Relaxed structures from a DFT study of one Kr atom in amorphous AlN

They can include metastable forms, forms that only their symmetry keeps from distorting, and reference structures, such as a clean host or a free molecule. Many lattices were held, and may come from another functional. Learned potentials proposed many of the starting structures, and made any amorphous part.

A cell of the film with one added Kr (54 Al, 1 Kr and 54 N atoms), relaxed in r2SCAN+rVV10:
109
Lattice="10.6413 0.0324 0.0757 0.0326 10.4312 -0.0131 0.0766 -0.0125 10.5771" pbc="T T T"
N 10.629 7.752 0.216
Al 9.273 9.128 0.194
N 3.752 2.166 0.295
Al 8.05 2.323 0.272
N 0.368 4.712 0.44
Al 9.651 6.115 0.588
Al 5.563 2.078 0.917
Al 3.38 8.393 0.997
N 4.846 9.429 0.952
N 1.168 1.646 1.196
N 6.942 3.504 1.173
N 3.076 4.659 1.161
N 5.931 6.076 1.235
Al 7.059 7.526 1.531
Al 2.718 2.942 1.67
Al 0.057 3.326 1.661
N 9.168 2.251 1.828
Al 0.461 8.321 1.845
N 9.647 9.635 1.974
Al 1.638 5.504 2.138
Al 4.402 5.553 2.084
N 2.019 9.298 2.053
Al 10.302 0.863 2.159
N 8.437 6.284 2.158
N 3.172 6.971 2.254
Al 7.009 4.869 2.483
Al 5.444 10.021 2.524
Al 2.072 0.574 2.587
N 6 1.395 2.601
N 0.481 6.748 2.943
N 6.887 8.833 2.891
Al 7.683 2.324 3.07
N 1.169 3.87 3.057
N 3.149 1.914 3.183
N 5.182 4.317 3.329
Al 8.423 9.676 3.41
Al 2.818 8.351 3.473
Al 4.854 2.44 3.623
Al 9.386 6.848 3.604
N 0.555 0.81 3.84
N 4.361 9.272 3.941
N 7.648 4.014 4.147
Al 1.739 2.545 4.226
N 8.212 0.94 4.357
Al 5.998 8.361 4.391
N 9.288 8.557 4.589
Kr 3.737 6.193 4.657
Al 0.92 6.506 4.754
Al 0.291 9.464 4.905
Al 6.034 4.794 4.954
N 1.657 8.243 4.966
Al 9.856 1.341 5.205
N 5.085 1.641 5.29
N 6.589 6.781 5.317
Al 4.379 10.328 5.446
Al 8.796 4.436 5.546
N 9.679 6.135 5.513
Al 6.763 0.89 5.552
Al 8.386 7.527 5.897
N 6.119 9.457 5.936
N 2.167 2.598 6.059
N 9.874 2.958 6.051
N 1.621 5.489 6.153
N 10.612 0.16 6.537
Al 4.104 2.655 6.5
N 4.842 4.428 6.51
Al 0.814 3.82 6.579
Al 2.348 8.458 6.693
N 3.029 10.21 6.699
Al 5.611 7.505 6.759
Al 1.626 1.057 7.069
Al 3.28 5.482 7.136
N 7.837 4.322 7.186
Al 0.325 6.316 7.224
N 3.786 7.362 7.191
N 7.305 1.164 7.327
Al 8.509 2.547 7.373
N 8.355 8.364 7.598
Al 6.989 9.738 7.575
Al 6.147 4.829 7.796
N 0.806 8.009 7.773
Al 10.03 9.336 7.826
N 4.38 1.816 8.153
N 10.657 4.791 8.151
Al 3.871 0.008 8.376
N 6.046 6.643 8.39
Al 6.183 1.913 8.704
Al 8.965 4.546 8.722
N 5.468 9.39 8.659
N 1.28 2.108 8.822
N 2.863 4.593 8.816
Al 4.525 7.717 8.909
Al 7.647 7.308 9.1
N 8.997 2.718 9.226
Al 10.301 1.442 9.296
N 5.871 3.78 9.272
Al 1.079 3.973 9.325
Al 4.07 3.225 9.359
N 9.91 10.187 9.437
Al 1.459 8.402 9.528
N 2.487 9.978 9.473
N 8.332 5.746 9.895
N 3.079 7.408 10.011
Al 2.277 1.172 10.24
N 6.743 1.12 10.3
Al 2.917 5.656 10.29
Al 6.231 9.756 10.355
Al 6.698 4.885 10.547
N 7.621 8.475 10.552

A cell of the film with one added Kr (54 Al, 1 Kr and 54 N atoms), relaxed in r2SCAN+rVV10:
109
Lattice="10.6413 0.0324 0.0757 0.0326 10.4312 -0.0131 0.0766 -0.0125 10.5771" pbc="T T T"
N 10.61 7.721 0.2
Al 9.282 9.112 0.197
N 3.763 2.129 0.298
Al 8.054 2.348 0.275
N 0.338 4.681 0.418
Al 9.635 6.089 0.623
Al 3.246 8.962 0.587
Al 5.569 2.054 0.928
N 4.879 9.52 0.964
N 3.078 4.589 1.107
N 1.161 1.643 1.196
N 6.931 3.506 1.184
N 5.876 6.074 1.254
Al 7.03 7.512 1.544
Al 2.724 2.913 1.668
Al 0.051 3.311 1.652
N 9.16 2.239 1.829
Al 0.478 8.274 1.827
N 2.031 9.303 2.001
N 9.661 9.614 1.974
Al 4.336 5.516 2.104
Al 10.293 0.851 2.15
Al 1.631 5.474 2.158
N 8.387 6.268 2.179
N 2.988 6.763 2.391
Al 6.971 4.867 2.497
Al 2.051 0.565 2.616
N 6.006 1.403 2.622
Al 5.455 10.037 2.554
N 0.391 6.726 2.902
N 6.886 8.833 2.897
Al 7.68 2.326 3.077
N 1.137 3.852 3.06
N 3.141 1.898 3.189
N 5.151 4.299 3.355
Al 2.867 8.318 3.353
Al 8.429 9.668 3.41
Al 4.843 2.432 3.638
Al 9.348 6.841 3.622
N 0.547 0.793 3.835
N 4.361 9.282 3.934
Al 1.738 2.552 4.218
N 7.635 4.008 4.161
N 8.204 0.932 4.361
Al 6.017 8.366 4.41
N 9.282 8.558 4.604
Kr 3.965 6.362 4.71
Al 1.003 6.504 4.651
N 1.694 8.251 4.906
Al 0.297 9.445 4.887
Al 6.028 4.771 4.969
Al 9.847 1.332 5.196
N 5.066 1.629 5.306
N 6.66 6.799 5.355
N 9.704 6.135 5.535
Al 4.356 10.316 5.462
Al 6.752 0.89 5.557
Al 8.795 4.44 5.552
Al 8.405 7.526 5.921
N 2.169 2.599 6.046
N 9.877 2.952 6.039
N 6.095 9.459 5.957
N 1.675 5.493 6.08
N 10.612 0.155 6.521
Al 4.103 2.656 6.517
Al 0.823 3.838 6.53
N 4.846 4.422 6.526
Al 2.356 8.432 6.657
Al 5.629 7.503 6.777
N 3.006 10.198 6.757
Al 1.606 1.073 7.023
Al 3.287 5.484 7.137
Al 0.321 6.308 7.119
N 7.849 4.318 7.199
N 3.791 7.365 7.227
N 7.302 1.169 7.333
Al 8.517 2.548 7.377
N 8.355 8.378 7.616
Al 6.98 9.743 7.586
N 0.805 7.999 7.727
Al 6.159 4.824 7.807
Al 10.029 9.334 7.806
N 10.683 4.798 8.108
N 4.368 1.822 8.177
Al 3.883 0.011 8.406
N 6.059 6.635 8.403
Al 6.178 1.928 8.712
Al 8.995 4.554 8.725
N 5.467 9.382 8.685
N 1.299 2.07 8.808
N 2.865 4.629 8.829
Al 4.539 7.676 8.927
Al 7.659 7.303 9.113
N 9.023 2.717 9.227
Al 10.31 1.43 9.302
N 5.872 3.782 9.282
Al 1.093 3.985 9.306
Al 4.066 3.255 9.399
N 9.991 10.152 9.441
Al 1.394 8.336 9.492
N 2.571 9.934 9.667
N 8.329 5.736 9.906
N 3.076 7.444 10.036
Al 2.269 1.215 10.245
N 6.771 1.133 10.296
Al 2.908 5.698 10.336
Al 6.269 9.773 10.362
Al 6.68 4.892 10.563
N 7.623 8.47 10.566

A cell of the film (54 Al and 54 N atoms), relaxed in r2SCAN+rVV10:
108
Lattice="10.6413 0.0324 0.0757 0.0326 10.4312 -0.0131 0.0766 -0.0125 10.5771" pbc="T T T"
N 0.033 7.609 0.134
Al 9.32 9.023 0.185
Al 8.042 2.36 0.282
N 0.295 4.582 0.391
N 3.693 2.536 0.452
Al 9.648 6.061 0.521
Al 3.289 9.095 0.488
N 0.824 1.381 0.924
Al 5.556 2.186 0.969
N 4.889 9.616 0.992
N 6.971 3.576 1.19
N 2.984 5.206 1.359
Al 0.064 3.063 1.514
N 6.011 6.065 1.486
Al 7.178 7.523 1.6
Al 0.53 8.204 1.837
N 9.072 2.19 1.891
Al 1.254 5.234 1.974
N 2.104 9.191 1.964
N 9.612 9.454 2
Al 3.104 3.408 2.1
Al 10.106 0.726 2.193
N 8.679 6.284 2.214
Al 1.938 0.547 2.375
Al 4.412 5.717 2.406
Al 7.332 4.941 2.456
N 5.992 1.449 2.619
Al 5.525 10.094 2.567
N 1.184 3.644 2.893
N 6.809 8.738 2.945
N 0.781 6.682 2.976
N 3.064 1.748 3.102
Al 7.598 2.294 3.126
N 4.559 4.075 3.376
Al 3.012 8.596 3.468
Al 8.369 9.505 3.485
Al 4.729 2.214 3.709
N 3.851 6.934 3.674
N 0.489 0.732 3.76
Al 9.71 6.73 3.789
N 4.393 9.599 3.923
N 7.377 4.011 4.123
Al 5.544 8.036 4.142
Al 1.684 2.353 4.161
N 8.151 0.842 4.357
Al 2.078 6.551 4.431
N 9.359 8.47 4.625
Al 5.668 4.807 4.806
N 1.805 8.376 4.891
Al 0.316 9.418 4.887
Al 9.797 1.283 5.155
N 6.442 6.678 5.206
N 5.074 1.613 5.407
Al 6.739 0.787 5.598
Al 8.577 4.372 5.569
N 9.476 6.021 5.567
Al 4.371 10.313 5.564
Al 8.253 7.463 5.819
N 9.802 2.932 5.933
N 1.73 5.496 5.921
N 2.109 2.57 5.989
N 6.031 9.357 5.985
Al 0.764 3.864 6.352
N 10.588 0.162 6.488
Al 4.04 2.676 6.518
N 4.753 4.464 6.47
Al 5.564 7.485 6.612
Al 2.342 8.482 6.658
Al 0.273 6.326 6.847
N 2.989 10.241 6.828
Al 3.262 5.524 7.047
Al 1.551 1.103 7.063
N 3.766 7.357 7.084
N 7.8 4.147 7.267
N 7.31 1.089 7.374
Al 8.611 2.408 7.438
N 0.786 7.987 7.647
N 8.321 8.348 7.56
Al 6.916 9.669 7.589
Al 6.138 4.838 7.743
Al 9.993 9.304 7.724
N 10.689 4.821 7.979
N 4.35 1.904 8.235
N 6.046 6.673 8.298
Al 3.878 0.086 8.438
Al 6.186 1.977 8.699
Al 9.013 4.499 8.691
N 5.432 9.427 8.73
N 1.346 2.111 8.803
N 2.862 4.731 8.848
Al 4.529 7.724 8.801
Al 7.647 7.298 9.049
Al 1.099 4 9.182
N 9.15 2.63 9.297
N 5.85 3.876 9.289
Al 4.075 3.379 9.381
Al 1.266 8.539 9.443
N 10.199 9.997 9.431
Al 10.518 1.335 9.672
N 2.602 10.111 9.711
N 8.318 5.722 9.866
N 3.103 7.582 9.977
N 6.71 1.205 10.317
Al 2.371 1.421 10.282
Al 2.895 5.856 10.294
Al 6.268 9.809 10.374
N 7.632 8.454 10.547
Al 6.665 4.93 10.591

A cell of the film with one added Kr (54 Al, 1 Kr and 54 N atoms), relaxed in r2SCAN+rVV10:
109
Lattice="10.48 -0.0149 0.0319 -0.0149 10.6329 0.0614 0.0319 0.0614 10.5229" pbc="T T T"
N 5.468 4.041 0.201
Al 6.37 7.184 0.225
N 7.036 8.896 0.188
Al 3.644 0.259 0.287
Al 0.779 0.874 0.361
Al 9.498 5.495 0.526
N 10.144 9.901 0.789
N 8.238 4.21 0.931
N 7.533 0.882 0.968
N 9.372 7.169 1.144
N 2.954 9.362 1.1
Al 2.16 4.277 1.236
Al 8.301 9.719 1.349
Al 4.644 2.995 1.539
Al 9.619 3.171 1.556
N 4.634 1.115 1.662
N 0.383 4.793 1.667
Al 1.197 6.681 1.657
Al 6.671 4.609 1.751
Al 4.481 6.671 1.886
N 6.439 6.41 1.96
N 1.433 1.009 2.149
N 2.862 5.815 2.125
Al 6.462 1.443 2.364
Al 0.586 9.903 2.396
N 3.042 3.222 2.477
Al 8.125 7.069 2.491
N 6.059 3.275 2.757
N 1.077 8.097 2.888
Al 2.911 8.852 2.862
Al 3.236 1.329 3.007
N 7.892 8.901 3.053
N 4.405 7.87 3.248
N 9.7 2.963 3.43
Al 2.894 4.683 3.645
Al 10.342 4.754 3.554
Al 0.516 1.619 3.689
Al 6.102 8.501 3.697
N 9.039 6.13 3.887
N 7.325 1.018 3.969
Al 10.214 7.573 4.099
N 10.252 10.484 4.067
N 2.692 10.148 4.263
Al 8.447 10.181 4.375
Al 5.463 3.483 4.481
N 4.456 1.851 4.579
Al 8.291 2.489 4.571
N 1.37 5.09 4.662
Al 4.603 6.729 4.781
N 6.382 7.075 4.883
N 4.236 4.863 4.981
Al 5.872 0.777 5.131
Al 7.605 5.783 5.244
N 5.681 9.596 5.156
Al 1.079 9.791 5.197
N 1.459 2.146 5.301
N 7.137 3.878 5.374
Al 3.886 9.427 5.486
Al 1.729 6.667 5.739
N 0.426 8.001 5.695
Al 3.173 1.597 5.846
N 3.384 7.624 5.869
Al 1.442 3.855 6.238
Al 6.897 8.363 6.194
N 8.363 9.534 6.178
N 8.949 1.839 6.26
Kr 9.706 4.738 6.416
Al 0.228 1.534 6.671
N 6.337 1.426 6.84
N 3.71 0.069 6.928
Al 3.928 4.6 6.865
N 7.856 6.542 6.926
Al 7.5 2.89 6.982
N 0.716 10.372 7.032
Al 7.937 0.454 7.061
Al 9.926 8.903 7.056
N 2.098 5.63 7.312
N 3.61 2.829 7.392
Al 3.416 7.095 7.632
Al 4.823 1.417 7.843
N 0.781 2.919 7.822
N 4.72 5.751 8.022
Al 6.346 6.588 8.002
N 6.188 8.479 7.953
Al 2.2 10.303 8.176
Al 4.718 9.523 8.282
Al 8.839 6.46 8.507
N 3.108 8.652 8.608
N 9.46 8.207 8.725
N 8.036 3.131 8.766
N 7.981 0.195 8.874
Al 2.318 2.725 8.853
Al 9.927 3.451 9.016
Al 7.781 9.002 8.978
Al 1.4 5.663 9.16
N 10.074 5.272 9.275
N 4.961 0.343 9.38
N 7.273 6.139 9.532
N 2.231 0.957 9.615
Al 4.325 5.232 9.841
N 2.578 4.328 9.918
Al 7.189 4.303 9.894
Al 8.461 1.589 9.963
Al 6.516 0.055 10.236
N 1.417 7.172 10.344
Al 3.033 8.102 10.379
Al 10.313 8.271 10.429
N 10.105 2.305 10.522
N 4.531 6.973 10.57

A cell of the film with one added Kr (54 Al, 1 Kr and 54 N atoms), relaxed in r2SCAN+rVV10:
109
Lattice="10.48 -0.0149 0.0319 -0.0149 10.6329 0.0614 0.0319 0.0614 10.5229" pbc="T T T"
N 4.52 6.963 0.103
Al 6.424 7.144 0.089
N 7.21 8.819 0.113
N 5.462 4.154 0.214
Al 3.549 0.363 0.295
Al 0.738 0.895 0.29
Al 9.525 5.48 0.543
N 10.236 9.849 0.688
N 7.543 0.841 0.943
N 8.221 4.234 0.872
N 9.369 7.172 1.061
N 2.835 9.382 1.226
Al 2.124 4.276 1.299
Al 8.448 9.647 1.323
Al 9.614 3.184 1.526
N 4.516 1.325 1.583
Al 4.566 3.133 1.577
Al 6.688 4.61 1.729
N 0.361 4.801 1.71
Al 1.168 6.655 1.673
N 6.5 6.425 1.91
Al 4.543 6.55 1.939
N 1.448 1.064 2.031
Kr 5.49 9.628 2.099
N 2.845 5.83 2.171
Al 0.884 9.839 2.228
Al 6.443 1.532 2.299
Al 8.197 6.982 2.42
N 2.979 3.289 2.6
N 6.02 3.339 2.768
N 1.071 8.015 2.886
Al 3.185 1.383 3.029
Al 2.922 8.572 2.991
N 8.089 8.711 3.212
N 9.675 2.959 3.389
Al 0.465 1.567 3.546
N 4.523 7.525 3.495
Al 10.294 4.774 3.608
Al 2.772 4.721 3.784
N 7.308 1.009 3.911
N 9.026 6.141 3.864
Al 6.235 8.24 3.852
N 10.251 10.42 3.869
Al 10.05 7.846 4.026
N 2.757 10.025 4.153
Al 8.49 10.217 4.336
Al 8.277 2.493 4.532
Al 5.421 3.489 4.519
N 4.464 1.832 4.588
N 1.199 5.14 4.809
Al 5.888 0.779 5.125
N 1.484 1.653 5.117
N 4.147 4.807 5.095
Al 4.642 6.594 5.093
N 5.677 9.543 5.117
Al 1.122 10.125 5.149
N 7.125 3.858 5.323
Al 7.973 5.574 5.37
Al 3.855 9.423 5.489
N 0.41 8.205 5.594
Al 1.627 6.852 5.679
N 6.512 6.87 5.711
Al 3.17 1.669 5.873
N 3.355 7.646 5.949
N 8.989 1.908 6.199
N 8.368 9.61 6.18
Al 6.786 8.702 6.285
Al 0.29 1.675 6.561
Al 0.464 4.697 6.6
N 9.2 5.34 6.729
N 6.381 1.451 6.831
N 3.737 0.059 6.923
Al 7.595 2.998 6.939
Al 3.605 4.586 6.91
Al 9.993 8.992 7.008
Al 8.016 0.555 7.068
N 0.679 10.484 7.089
N 3.59 2.794 7.443
N 1.87 5.811 7.385
N 0.7 3.114 7.699
Al 3.197 7.162 7.705
Al 6.109 6.635 7.751
Al 4.86 1.428 7.859
N 4.499 5.798 8.021
N 6.201 8.512 8.004
Al 2.179 10.359 8.169
Al 9.012 6.236 8.316
Al 4.68 9.536 8.317
N 9.489 8.069 8.564
N 3.063 8.72 8.692
N 8.06 0.159 8.847
Al 2.246 2.773 8.795
N 7.991 3.081 8.772
Al 7.896 8.944 8.917
Al 9.852 3.467 8.969
N 7.244 6.098 9.13
Al 1.389 5.668 9.261
N 4.977 0.322 9.426
N 10.116 5.218 9.383
N 2.193 1.006 9.566
Al 7.155 4.325 9.817
Al 4.274 5.285 9.848
Al 8.459 1.586 9.949
N 2.562 4.326 9.959
Al 6.596 10.618 10.199
Al 10.334 8.22 10.319
N 1.44 7.167 10.374
N 10.084 2.323 10.478
Al 3.019 8.14 10.459

A cell of the film with one added Kr (54 Al, 1 Kr and 54 N atoms), relaxed in r2SCAN+rVV10:
109
Lattice="10.48 -0.0149 0.0319 -0.0149 10.6329 0.0614 0.0319 0.0614 10.5229" pbc="T T T"
N 4.5 7.045 0.054
Al 6.381 7.166 0.133
N 7.112 8.842 0.109
Al 3.638 0.298 0.326
Al 0.792 0.873 0.318
Al 9.534 5.536 0.651
N 10.19 9.877 0.696
N 7.516 0.847 0.898
N 8.187 4.247 0.89
N 4.924 4.575 0.918
N 9.369 7.23 1.116
N 2.951 9.386 1.184
Al 2.159 4.253 1.333
Al 8.352 9.69 1.281
Al 9.607 3.183 1.524
N 4.583 1.211 1.707
Al 6.613 4.636 1.75
N 0.347 4.787 1.723
Al 1.197 6.663 1.687
Al 4.545 6.357 1.843
Al 4.522 3.088 1.933
N 6.563 6.459 1.891
N 1.43 0.993 2.069
N 2.77 5.826 2.238
Al 6.456 1.453 2.309
Al 0.731 9.836 2.292
Al 8.152 7.124 2.47
N 2.865 3.203 2.716
N 6.159 3.265 2.848
N 1.112 8.052 2.868
Al 2.975 8.644 2.887
N 7.8 8.927 2.993
Al 3.14 1.233 3.097
N 4.551 7.623 3.297
N 9.662 2.964 3.386
Al 6.004 8.714 3.416
Al 0.442 1.566 3.551
Al 10.279 4.778 3.608
Al 2.753 4.715 3.808
N 7.314 0.971 3.916
N 9.038 6.23 3.885
N 10.224 10.389 3.897
Al 10.285 7.66 4.127
N 2.769 10.038 4.139
Al 8.46 10.17 4.297
Al 8.247 2.479 4.497
N 4.471 1.848 4.611
Al 5.474 3.49 4.57
N 1.185 5.174 4.817
Al 4.765 6.658 4.966
N 5.638 9.553 5.025
Al 5.886 0.777 5.103
N 1.464 1.607 5.109
N 4.194 4.854 5.051
Al 1.131 10.141 5.16
N 7.172 3.85 5.372
Al 7.973 5.591 5.41
Al 3.84 9.406 5.479
Al 1.726 6.835 5.735
N 0.53 8.209 5.656
Al 3.146 1.672 5.849
N 6.508 6.752 5.822
N 3.451 7.603 5.926
N 8.994 1.837 6.147
N 8.359 9.519 6.122
Al 6.761 8.6 6.15
Al 0.279 1.659 6.552
Al 0.486 4.714 6.589
N 9.26 5.411 6.715
N 6.397 1.403 6.808
Al 7.656 2.921 6.923
Al 3.67 4.57 6.882
Al 8.012 0.474 7.015
Al 9.997 8.99 7.008
N 3.694 10.653 6.953
N 0.658 10.492 7.111
N 3.574 2.764 7.371
N 1.865 5.825 7.405
N 0.75 3.114 7.654
Al 6.09 6.604 7.732
Al 3.244 7.124 7.708
Al 4.833 1.325 7.763
N 6.181 8.5 7.914
N 4.497 5.736 8.086
Al 2.171 10.35 8.174
Al 9.062 6.326 8.269
Al 4.659 9.457 8.312
N 9.48 8.116 8.588
N 3.012 8.689 8.646
N 8.205 3.039 8.704
N 8.031 0.132 8.815
Al 2.279 2.765 8.771
Al 7.819 8.92 8.896
Al 10.01 3.4 8.988
N 7.269 6.159 9.111
Al 1.332 5.677 9.274
N 4.94 0.238 9.384
N 10.01 5.203 9.43
Kr 5.548 2.977 9.507
N 2.232 1.01 9.578
Al 7.76 4.499 9.662
Al 8.52 1.522 9.913
N 2.478 4.324 9.95
Al 4.154 5.368 9.947
Al 6.544 10.604 10.195
N 1.417 7.176 10.383
Al 3.02 8.161 10.429
Al 10.316 8.252 10.351
N 10.122 2.297 10.511

A cell of the film with one added Kr (54 Al, 1 Kr and 54 N atoms), relaxed in r2SCAN+rVV10:
109
Lattice="10.48 -0.0149 0.0319 -0.0149 10.6329 0.0614 0.0319 0.0614 10.5229" pbc="T T T"
N 5.444 3.971 0.121
N 7.085 8.871 0.105
Al 3.647 0.256 0.331
Al 0.769 0.874 0.336
Al 9.505 5.51 0.588
N 10.178 9.867 0.718
N 7.53 0.846 0.943
N 8.23 4.211 0.853
N 9.382 7.214 1.092
N 3.085 9.302 1.161
Al 2.158 4.264 1.299
Al 8.328 9.702 1.276
Al 9.611 3.191 1.534
N 6.518 6.411 1.503
Al 4.587 2.954 1.573
Al 6.616 4.535 1.569
N 4.602 1.079 1.734
N 0.384 4.822 1.732
Al 1.237 6.665 1.661
Al 4.558 6.678 1.785
N 1.438 0.966 2.095
N 2.917 5.816 2.159
Al 6.453 1.43 2.337
Al 8.098 7.136 2.348
Al 0.651 9.841 2.33
N 3.001 3.212 2.567
N 6.035 3.236 2.722
N 1.143 8.058 2.856
Al 2.967 8.726 2.907
N 7.737 8.923 2.987
Al 3.185 1.264 3.099
N 4.565 7.745 3.331
N 9.673 2.971 3.408
Al 5.953 8.91 3.471
Al 0.454 1.571 3.582
Al 10.289 4.8 3.606
Al 2.815 4.704 3.756
Kr 6.419 5.645 3.764
N 9.056 6.257 3.869
N 10.199 10.402 3.931
N 7.293 0.987 3.969
Al 10.31 7.627 4.11
N 2.757 10.076 4.179
Al 8.436 10.157 4.329
Al 5.42 3.427 4.534
N 4.444 1.832 4.645
Al 8.292 2.465 4.577
N 1.222 5.171 4.79
N 4.145 4.849 5.091
Al 4.71 6.721 5.077
N 5.626 9.591 5.134
Al 5.875 0.805 5.19
N 1.458 1.652 5.153
Al 1.114 10.135 5.189
N 7.176 3.781 5.434
Al 3.815 9.467 5.539
Al 8.047 5.578 5.552
N 0.518 8.198 5.649
Al 1.722 6.825 5.755
Al 3.143 1.687 5.916
N 6.564 6.801 5.998
N 3.41 7.668 5.955
N 8.996 1.834 6.222
Al 6.76 8.625 6.248
N 8.354 9.535 6.16
Al 0.278 1.656 6.61
Al 0.538 4.678 6.616
N 9.337 5.374 6.774
N 3.707 0.088 6.946
N 6.383 1.399 6.885
Al 3.642 4.584 6.892
Al 7.605 2.891 6.992
Al 9.991 8.959 7.021
Al 8.023 0.479 7.066
N 0.662 10.469 7.12
N 1.916 5.808 7.401
N 3.585 2.807 7.459
N 0.716 3.101 7.725
Al 3.281 7.145 7.729
Al 6.11 6.615 7.773
Al 4.847 1.456 7.88
N 4.522 5.744 8.015
N 6.164 8.543 8.019
Al 2.166 10.36 8.2
Al 9.036 6.249 8.349
Al 4.672 9.573 8.325
N 9.462 8.09 8.596
N 3.058 8.728 8.652
Al 2.252 2.757 8.828
N 8.048 3.062 8.779
N 8.067 0.167 8.859
Al 7.854 8.974 8.922
Al 9.886 3.479 9.011
N 7.268 6.08 9.091
Al 1.399 5.68 9.278
N 4.964 0.376 9.418
N 10.128 5.233 9.431
N 2.221 0.985 9.618
Al 7.18 4.312 9.762
Al 4.273 5.183 9.809
Al 8.488 1.576 9.961
N 2.544 4.31 9.964
Al 6.547 10.658 10.218
Al 10.32 8.239 10.343
N 1.435 7.196 10.37
Al 6.383 7.253 10.413
Al 3.035 8.116 10.387
N 10.118 2.31 10.512
N 4.493 6.953 10.461

A cell of the film with one added Kr (54 Al, 1 Kr and 54 N atoms), relaxed in r2SCAN+rVV10:
109
Lattice="10.48 -0.0149 0.0319 -0.0149 10.6329 0.0614 0.0319 0.0614 10.5229" pbc="T T T"
N 5.425 3.988 0.102
N 7.035 8.832 0.131
Al 3.618 0.267 0.307
Al 0.737 0.912 0.316
Al 9.479 5.525 0.585
N 10.197 9.87 0.697
N 7.496 0.833 0.922
N 8.199 4.222 0.859
N 9.275 7.232 1.035
N 2.987 9.348 1.146
Al 2.127 4.261 1.29
Al 8.329 9.692 1.254
Al 4.536 2.937 1.512
Al 9.573 3.215 1.58
Al 6.575 4.523 1.592
N 4.567 1.067 1.708
N 6.481 6.358 1.744
Al 1.268 6.663 1.679
N 0.349 4.858 1.759
Al 4.571 6.601 1.857
N 1.385 1.011 2.095
N 2.906 5.795 2.159
Al 0.822 9.832 2.21
Al 6.423 1.422 2.311
Al 8.111 7.19 2.417
N 2.973 3.205 2.55
N 5.937 3.222 2.675
N 1.26 8.075 2.811
Al 3.024 8.731 2.895
N 7.706 8.958 2.944
Al 3.171 1.247 3.086
N 4.613 7.752 3.308
N 9.63 3.003 3.476
Al 5.955 8.968 3.455
Al 0.407 1.552 3.585
Al 2.812 4.709 3.731
Al 10.325 4.928 3.651
N 7.311 0.924 3.889
N 9.303 6.677 3.881
N 10.232 10.183 3.909
Kr 7.288 5.056 4.003
Al 10.432 8.132 4.075
N 2.754 10.08 4.151
Al 8.416 10.121 4.288
Al 5.243 3.379 4.427
N 4.328 1.787 4.603
Al 8.216 2.373 4.627
N 1.266 5.143 4.818
N 4.215 4.903 4.982
Al 4.819 6.723 4.968
N 5.614 9.7 5.085
Al 5.92 0.982 5.207
N 1.373 1.578 5.176
Al 1.168 10.192 5.256
N 6.709 3.117 5.478
Al 8.41 6.491 5.522
Al 3.833 9.484 5.506
Al 1.775 6.838 5.698
N 0.653 8.265 5.713
Al 3.086 1.657 5.907
N 6.582 6.919 5.869
N 3.5 7.646 5.905
N 8.387 9.43 6.121
Al 6.671 8.749 6.236
N 8.929 1.762 6.263
Al 0.529 4.741 6.619
Al 0.214 1.659 6.651
N 9.331 5.541 6.712
Al 3.714 4.592 6.824
N 3.622 0.068 6.945
N 6.339 1.06 7.034
Al 7.423 2.681 7.049
Al 8.054 0.344 7.105
Al 10.043 8.948 7.063
N 0.611 10.503 7.2
N 3.574 2.811 7.415
N 1.935 5.83 7.387
N 0.668 3.139 7.706
Al 6.145 6.629 7.724
Al 3.305 7.149 7.68
Al 4.777 1.393 7.883
N 4.556 5.751 7.985
N 6.162 8.53 7.998
Al 2.14 10.348 8.23
Al 4.669 9.556 8.31
Al 9.023 6.25 8.381
N 9.462 8.074 8.609
N 3.059 8.701 8.656
Al 2.236 2.791 8.792
N 8.009 3.036 8.774
N 8.109 0.093 8.909
Al 9.851 3.466 9.023
Al 7.828 8.903 8.964
N 7.253 6.087 9.117
Al 1.394 5.696 9.26
N 4.922 0.337 9.432
N 10.118 5.22 9.425
N 2.202 1.027 9.611
Al 7.156 4.297 9.764
Al 4.271 5.205 9.79
Al 8.465 1.552 9.968
N 2.533 4.324 9.951
Al 6.52 10.621 10.21
Al 10.315 8.235 10.348
N 1.425 7.185 10.387
Al 3.042 8.104 10.402
N 10.075 2.333 10.537
N 4.51 6.939 10.53
Al 6.402 7.18 10.557
